Relaxed structures from a DFT study of Be on In's site at the In core of the 30° Shockley partial in InP (F-43m)

They can include metastable forms and reference structures, such as a clean host or a free molecule. Learned potentials proposed many of the starting structures, and made any amorphous part.

The defect in the perfect supercell (BeIn287P288, charge -1), relaxed in r2SCAN:
576
Lattice="21.7031 -20.4618 0 21.7031 20.4618 0 0 0 16.707" pbc="T T T"
P 21.702 -17.907 -0.001
In 24.113 -17.051 -0.001
P 16.881 -14.501 -0.001
P 24.119 -14.492 -0.001
In 19.292 -13.645 -0.001
P 12.057 -11.087 0
P 19.294 -11.085 0
In 14.469 -10.233 0
In 21.707 -10.231 0
P 14.47 -7.674 0
P 21.711 -7.672 0
In 9.643 -6.821 0
In 16.883 -6.82 0
In 24.128 -6.822 -0.001
P 9.644 -4.263 0
P 16.881 -4.261 0
P 24.12 -4.263 0
In 4.817 -3.411 0
In 12.056 -3.408 0
In 19.294 -3.407 0
P 4.821 -0.852 0
P 12.056 -0.85 0
P 26.53 -0.855 0
P 40.988 -0.861 -0.001
P 19.291 -0.849 0
In 7.232 0.004 0
In 14.468 0.006 0
In 21.705 0.002 0
In 43.397 -0.005 -0.001
P 7.235 2.561 0
P 14.467 2.562 0
P 21.702 2.559 0
P 28.94 2.553 0
In 9.646 3.421 -0.001
In 16.877 3.423 0
In 24.115 3.41 0
In 31.355 3.397 -0.001
P 9.65 5.977 -0.001
P 24.113 5.968 0
P 31.351 5.959 0
In 19.286 6.829 -0.001
In 26.525 6.819 0
In 33.761 6.815 0
P 19.284 9.383 -0.001
P 26.523 9.377 0
In 21.693 10.233 0
In 28.935 10.228 0
P 21.69 12.79 -0.002
P 28.934 12.787 0.001
In 24.1 13.64 0.001
P 24.109 16.198 0
In 34.988 -6.837 1.983
In 20.496 -17.054 2.088
P 20.5 -14.494 2.088
P 27.734 -14.492 2.087
In 15.675 -13.647 2.087
In 22.913 -13.64 2.087
P 15.676 -11.087 2.088
P 22.916 -11.081 2.087
P 30.148 -11.079 2.085
In 10.851 -10.233 2.089
In 18.088 -10.232 2.088
In 25.331 -10.228 2.085
P 10.85 -7.674 2.089
P 18.09 -7.673 2.088
P 25.346 -7.67 2.082
P 32.564 -7.669 2.076
In 13.263 -6.82 2.089
In 20.504 -6.819 2.088
In 27.771 -6.824 2.068
P 6.026 -4.264 2.089
P 13.263 -4.262 2.089
P 20.5 -4.26 2.089
P 27.743 -4.265 2.084
P 34.965 -4.275 2.076
In 8.437 -3.409 2.088
In 15.675 -3.407 2.089
In 22.914 -3.41 2.088
In 30.162 -3.423 2.075
In 37.37 -3.422 2.079
P 1.201 -0.856 2.087
P 8.439 -0.851 2.088
P 22.911 -0.852 2.089
P 30.15 -0.862 2.084
P 37.376 -0.86 2.086
P 15.674 -0.85 2.089
In 3.611 -0.001 2.088
In 10.85 0.006 2.088
In 18.085 0.007 2.089
In 25.325 -0.002 2.088
In 32.572 -0.036 2.068
In 39.783 -0.007 2.087
P 32.561 2.532 2.082
P 3.616 2.557 2.088
P 10.851 2.563 2.087
P 18.083 2.565 2.089
P 25.321 2.557 2.089
P 39.789 2.554 2.088
In 6.028 3.413 2.088
In 13.263 3.423 2.087
In 20.496 3.415 2.088
In 27.735 3.406 2.088
In 34.967 3.398 2.085
P 13.261 5.978 2.084
P 20.494 5.972 2.088
P 27.731 5.966 2.089
P 34.967 5.96 2.088
In 8.443 6.828 2.086
In 22.905 6.823 2.089
In 30.145 6.814 2.089
In 15.662 6.862 2.073
P 15.647 9.421 2.051
P 22.903 9.38 2.088
P 30.143 9.374 2.089
In 10.86 10.241 2.079
In 18.065 10.245 2.081
In 25.314 10.23 2.089
P 18.035 12.799 2.051
P 25.312 12.789 2.089
In 20.454 13.638 2.074
In 27.724 13.639 2.089
P 20.486 16.197 2.085
In 22.896 17.047 2.087
P 14.45 12.801 4.138
P 21.703 -17.905 4.177
In 24.113 -17.051 4.176
P 16.882 -14.496 4.176
P 24.116 -14.493 4.177
In 19.294 -13.642 4.176
In 26.529 -13.639 4.176
P 12.058 -11.087 4.177
P 19.296 -11.083 4.176
P 26.531 -11.082 4.176
In 14.47 -10.233 4.177
In 21.709 -10.23 4.176
In 28.946 -10.229 4.173
P 14.471 -7.674 4.177
P 21.715 -7.671 4.174
P 28.95 -7.672 4.174
In 9.641 -6.821 4.178
In 16.884 -6.82 4.178
In 24.133 -6.822 4.17
In 31.367 -6.825 4.164
P 9.644 -4.263 4.177
P 16.882 -4.261 4.177
P 24.121 -4.263 4.175
P 31.354 -4.266 4.174
P 38.578 -4.266 4.174
In 4.815 -3.412 4.176
In 12.056 -3.408 4.177
In 19.294 -3.406 4.178
In 26.537 -3.415 4.173
In 33.77 -3.427 4.164
P 4.819 -0.854 4.176
P 26.532 -0.856 4.175
P 33.764 -0.864 4.174
P 40.992 -0.855 4.176
P 12.056 -0.85 4.176
P 19.291 -0.847 4.178
In 7.231 0.001 4.177
In 14.468 0.007 4.176
In 21.705 0.002 4.178
In 28.947 -0.008 4.173
In 36.173 -0.009 4.174
P 7.233 2.559 4.176
P 14.467 2.564 4.176
P 21.702 2.56 4.178
P 28.941 2.552 4.175
P 36.173 2.552 4.176
In 9.645 3.415 4.176
In 16.875 3.43 4.173
In 24.115 3.41 4.178
In 31.357 3.394 4.171
In 38.583 3.406 4.176
P 9.646 5.971 4.176
P 16.867 5.99 4.165
P 24.112 5.969 4.178
P 31.352 5.956 4.175
In 12.058 6.83 4.175
In 19.283 6.831 4.174
In 26.525 6.819 4.178
In 33.762 6.814 4.176
P 12.058 9.384 4.174
P 19.278 9.387 4.17
P 26.522 9.378 4.178
In 14.468 10.247 4.166
In 21.69 10.235 4.174
In 28.935 10.227 4.178
P 21.678 12.793 4.166
P 28.932 12.786 4.179
In 16.864 13.635 4.166
In 24.093 13.639 4.173
P 24.107 16.198 4.176
In 19.282 17.047 4.176
In 21.698 20.459 4.176
In 20.496 -17.053 6.265
P 20.499 -14.494 6.265
P 27.733 -14.493 6.265
In 15.676 -13.644 6.265
In 22.911 -13.64 6.265
P 15.677 -11.084 6.265
P 22.913 -11.082 6.265
P 30.146 -11.081 6.265
In 10.851 -10.234 6.265
In 18.09 -10.231 6.265
In 25.327 -10.23 6.265
P 10.851 -7.675 6.266
P 18.094 -7.672 6.265
P 25.33 -7.673 6.265
P 32.559 -7.672 6.264
In 13.263 -6.82 6.265
In 20.509 -6.82 6.265
In 27.746 -6.823 6.265
In 34.974 -6.826 6.264
P 6.024 -4.264 6.265
P 13.263 -4.262 6.265
P 20.502 -4.261 6.265
P 27.738 -4.265 6.265
P 34.966 -4.267 6.264
In 8.435 -3.41 6.265
In 15.675 -3.406 6.265
In 22.917 -3.412 6.265
In 30.154 -3.417 6.264
In 37.377 -3.418 6.265
P 1.203 -0.854 6.266
P 8.437 -0.852 6.265
P 22.913 -0.853 6.265
P 30.148 -0.857 6.265
P 37.377 -0.857 6.265
P 15.674 -0.848 6.265
In 3.613 -0.001 6.265
In 10.849 0.003 6.265
In 18.084 0.013 6.265
In 25.328 -0.004 6.265
In 32.563 -0.012 6.265
In 39.786 -0.005 6.265
P 32.559 2.549 6.265
P 3.616 2.558 6.265
P 10.85 2.56 6.265
P 18.078 2.572 6.265
P 25.323 2.556 6.265
P 39.789 2.555 6.265
In 6.028 3.412 6.265
In 13.261 3.418 6.265
In 20.494 3.418 6.265
In 27.737 3.405 6.265
In 34.969 3.404 6.265
P 13.261 5.973 6.265
P 20.489 5.975 6.265
P 27.733 5.964 6.265
P 34.968 5.964 6.265
In 8.443 6.825 6.265
In 15.67 6.836 6.265
In 22.902 6.825 6.265
In 30.147 6.81 6.265
P 15.664 9.392 6.265
P 22.899 9.383 6.265
P 30.144 9.371 6.266
In 10.858 10.234 6.265
In 18.077 10.237 6.265
In 25.311 10.232 6.265
P 18.069 12.793 6.265
P 25.304 12.79 6.265
In 20.481 13.639 6.265
In 27.719 13.639 6.265
P 20.491 16.198 6.266
In 22.9 17.049 6.266
P 21.703 -17.905 8.354
In 24.113 -17.052 8.354
P 16.882 -14.496 8.354
P 24.116 -14.493 8.354
In 19.294 -13.642 8.354
In 26.529 -13.639 8.354
P 12.058 -11.087 8.354
P 19.296 -11.083 8.354
P 26.531 -11.082 8.354
In 14.47 -10.233 8.354
In 21.709 -10.229 8.355
In 28.946 -10.229 8.356
P 14.471 -7.674 8.354
P 21.715 -7.671 8.356
P 28.949 -7.672 8.355
In 9.642 -6.821 8.353
In 16.884 -6.82 8.353
In 24.133 -6.822 8.359
In 31.367 -6.825 8.364
P 9.644 -4.263 8.354
P 16.882 -4.261 8.353
P 24.121 -4.263 8.355
P 31.354 -4.266 8.354
P 38.578 -4.266 8.356
In 4.816 -3.412 8.354
In 12.056 -3.408 8.354
In 19.294 -3.406 8.352
In 26.537 -3.416 8.357
In 33.771 -3.426 8.365
P 4.819 -0.854 8.354
P 26.532 -0.856 8.354
P 33.764 -0.864 8.356
P 40.992 -0.855 8.354
P 12.056 -0.85 8.354
P 19.291 -0.847 8.352
In 7.231 0.001 8.354
In 14.468 0.007 8.354
In 21.705 0.002 8.352
In 28.947 -0.008 8.357
In 36.173 -0.009 8.357
P 7.233 2.559 8.354
P 14.467 2.564 8.355
P 21.702 2.56 8.352
P 28.941 2.552 8.355
P 36.173 2.552 8.355
In 9.645 3.416 8.354
In 16.875 3.43 8.357
In 24.115 3.411 8.352
In 31.357 3.394 8.36
In 38.583 3.406 8.355
P 9.646 5.971 8.354
P 16.868 5.989 8.364
P 24.112 5.969 8.352
P 31.352 5.956 8.356
In 12.058 6.831 8.355
In 19.283 6.831 8.356
In 26.525 6.819 8.353
In 33.762 6.814 8.355
P 12.058 9.384 8.356
P 19.279 9.387 8.359
P 26.522 9.378 8.352
In 14.469 10.247 8.363
In 21.69 10.235 8.356
In 28.935 10.227 8.353
P 14.45 12.801 8.389
P 21.678 12.793 8.364
P 28.932 12.786 8.352
In 16.864 13.635 8.364
In 24.094 13.639 8.358
P 24.107 16.198 8.355
In 19.282 17.047 8.355
In 21.698 20.459 8.354
In 20.496 -17.054 10.443
P 20.5 -14.494 10.443
P 27.734 -14.492 10.443
In 15.675 -13.647 10.443
In 22.912 -13.64 10.443
P 15.676 -11.087 10.442
P 22.916 -11.081 10.443
P 30.148 -11.079 10.445
In 10.851 -10.233 10.442
In 18.088 -10.232 10.442
In 25.331 -10.228 10.445
P 10.85 -7.674 10.441
P 18.09 -7.673 10.442
P 25.346 -7.67 10.448
In 13.263 -6.82 10.442
In 20.504 -6.819 10.442
P 6.026 -4.264 10.442
P 13.263 -4.262 10.442
P 20.5 -4.261 10.441
P 27.743 -4.265 10.445
In 8.437 -3.409 10.442
In 15.675 -3.407 10.441
In 22.914 -3.41 10.442
P 1.201 -0.855 10.444
P 8.439 -0.851 10.443
P 22.911 -0.852 10.441
P 30.15 -0.862 10.445
P 37.376 -0.86 10.445
P 15.674 -0.85 10.442
In 3.611 -0.001 10.443
In 10.85 0.006 10.442
In 18.085 0.007 10.441
In 25.325 -0.002 10.442
In 39.783 -0.007 10.444
P 32.561 2.532 10.449
P 3.616 2.557 10.443
P 10.851 2.563 10.443
P 18.083 2.565 10.441
P 25.321 2.557 10.441
P 39.789 2.554 10.443
In 6.028 3.413 10.443
In 13.263 3.423 10.443
In 20.496 3.415 10.441
In 27.735 3.406 10.442
In 34.968 3.398 10.446
P 13.26 5.978 10.445
P 20.493 5.972 10.441
P 27.731 5.966 10.441
P 34.967 5.96 10.443
In 8.444 6.829 10.444
In 22.905 6.823 10.441
In 30.145 6.814 10.442
P 22.903 9.38 10.442
P 30.143 9.374 10.442
In 18.066 10.245 10.448
In 25.314 10.23 10.442
P 25.312 12.789 10.442
In 27.724 13.639 10.442
P 20.486 16.197 10.446
In 22.896 17.047 10.444
P 32.564 -7.669 10.453
In 27.771 -6.824 10.461
In 34.988 -6.837 10.544
P 34.964 -4.274 10.453
In 30.161 -3.423 10.454
In 37.37 -3.423 10.451
In 32.572 -0.036 10.462
In 15.662 6.861 10.456
P 15.648 9.421 10.477
In 10.86 10.242 10.451
P 18.036 12.799 10.478
In 20.454 13.639 10.457
P 21.702 -17.907 12.531
In 24.113 -17.051 12.532
P 16.881 -14.501 12.531
P 24.119 -14.492 12.531
In 19.292 -13.645 12.531
In 26.533 -13.635 12.533
P 12.057 -11.087 12.53
P 19.294 -11.085 12.531
P 26.539 -11.078 12.533
In 14.469 -10.233 12.53
In 21.707 -10.231 12.531
In 28.955 -10.219 12.54
P 14.47 -7.674 12.53
P 21.711 -7.672 12.53
P 28.996 -7.664 12.547
In 9.643 -6.821 12.53
In 16.882 -6.82 12.53
In 24.127 -6.822 12.531
P 9.644 -4.263 12.53
P 16.881 -4.261 12.53
P 24.12 -4.263 12.53
P 31.363 -4.274 12.535
P 38.569 -4.274 12.538
In 4.817 -3.411 12.531
In 12.056 -3.408 12.53
In 19.294 -3.407 12.53
In 26.536 -3.415 12.532
P 4.821 -0.852 12.531
P 12.056 -0.85 12.53
P 26.53 -0.855 12.53
P 33.772 -0.913 12.547
P 40.988 -0.861 12.532
P 19.291 -0.849 12.53
In 7.232 0.004 12.531
In 14.468 0.006 12.53
In 21.705 0.002 12.53
In 28.945 -0.008 12.532
In 36.167 -0.023 12.54
In 43.397 -0.005 12.532
P 36.171 2.541 12.533
P 7.235 2.561 12.531
P 14.467 2.562 12.53
P 21.702 2.56 12.53
P 28.94 2.553 12.53
In 9.646 3.421 12.532
In 16.877 3.423 12.53
In 24.115 3.41 12.53
In 31.355 3.398 12.531
In 38.58 3.4 12.533
P 9.65 5.977 12.531
P 16.874 5.979 12.532
P 24.113 5.968 12.53
P 31.351 5.959 12.53
In 12.06 6.845 12.534
In 19.286 6.829 12.53
In 26.525 6.819 12.53
In 33.761 6.815 12.531
P 12.062 9.394 12.538
P 19.284 9.383 12.53
P 26.523 9.378 12.53
In 21.693 10.233 12.531
In 28.935 10.228 12.53
P 21.69 12.79 12.532
P 28.934 12.787 12.53
In 24.101 13.64 12.53
P 24.109 16.198 12.531
In 19.268 17.04 12.535
In 31.441 -6.836 12.602
In 33.806 -3.495 12.603
In 14.444 10.341 12.568
In 16.766 13.626 12.568
P 14.325 12.889 12.767
In 20.487 -17.064 14.619
P 20.496 -14.502 14.619
P 27.75 -14.478 14.619
In 15.675 -13.646 14.619
In 22.908 -13.644 14.619
P 15.676 -11.086 14.619
P 22.913 -11.085 14.619
P 30.19 -11.045 14.618
In 10.851 -10.234 14.619
In 18.088 -10.232 14.619
In 25.327 -10.23 14.619
In 32.601 -10.122 14.618
P 10.85 -7.674 14.619
P 18.09 -7.673 14.619
P 25.336 -7.672 14.618
P 32.833 -7.575 14.617
In 13.262 -6.82 14.619
In 20.503 -6.819 14.619
In 27.757 -6.827 14.618
Be 34.963 -6.822 14.616
P 34.965 -4.562 14.618
P 6.025 -4.264 14.619
P 13.262 -4.262 14.619
P 20.5 -4.261 14.618
P 27.74 -4.266 14.618
In 37.289 -3.494 14.618
In 8.436 -3.409 14.619
In 15.675 -3.407 14.619
In 22.914 -3.411 14.618
In 30.16 -3.423 14.618
P 1.204 -0.853 14.619
P 8.438 -0.852 14.619
P 22.91 -0.852 14.618
P 30.149 -0.86 14.618
P 37.356 -0.912 14.619
P 15.674 -0.85 14.619
In 3.614 0.003 14.619
In 10.85 0.005 14.619
In 18.085 0.007 14.619
In 25.325 -0.002 14.618
In 32.569 -0.024 14.619
In 39.761 -0.033 14.619
P 32.559 2.541 14.619
P 39.78 2.534 14.619
P 3.622 2.563 14.619
P 10.851 2.561 14.619
P 18.083 2.565 14.619
P 25.321 2.557 14.618
In 6.034 3.424 14.619
In 13.262 3.421 14.619
In 20.496 3.415 14.618
In 27.735 3.406 14.619
In 34.967 3.4 14.619
P 13.262 5.975 14.618
P 20.494 5.971 14.618
P 27.732 5.965 14.619
P 34.967 5.961 14.619
In 15.668 6.846 14.618
In 22.905 6.822 14.619
In 30.145 6.814 14.619
In 8.461 6.857 14.619
P 15.662 9.395 14.618
P 22.904 9.38 14.619
P 30.143 9.374 14.619
In 18.07 10.241 14.618
In 25.314 10.23 14.619
P 18.065 12.794 14.618
P 25.312 12.789 14.619
In 20.47 13.639 14.619
In 27.724 13.639 14.619
P 20.491 16.198 14.619
In 22.899 17.05 14.619
P 14.324 12.889 16.467
In 31.441 -6.837 16.633
In 33.806 -3.495 16.633
In 26.533 -13.635 16.705
P 26.54 -11.078 16.705
In 28.955 -10.219 16.697
P 28.996 -7.665 16.69
P 31.364 -4.274 16.701
P 38.569 -4.274 16.699
In 26.536 -3.415 16.704
P 33.772 -0.913 16.69
In 28.945 -0.008 16.704
In 36.166 -0.023 16.697
P 36.171 2.541 16.705
In 38.58 3.4 16.705
P 16.874 5.979 16.705
In 12.06 6.845 16.703
P 12.061 9.394 16.698
In 14.444 10.342 16.667
In 16.765 13.626 16.667
In 19.268 17.04 16.703
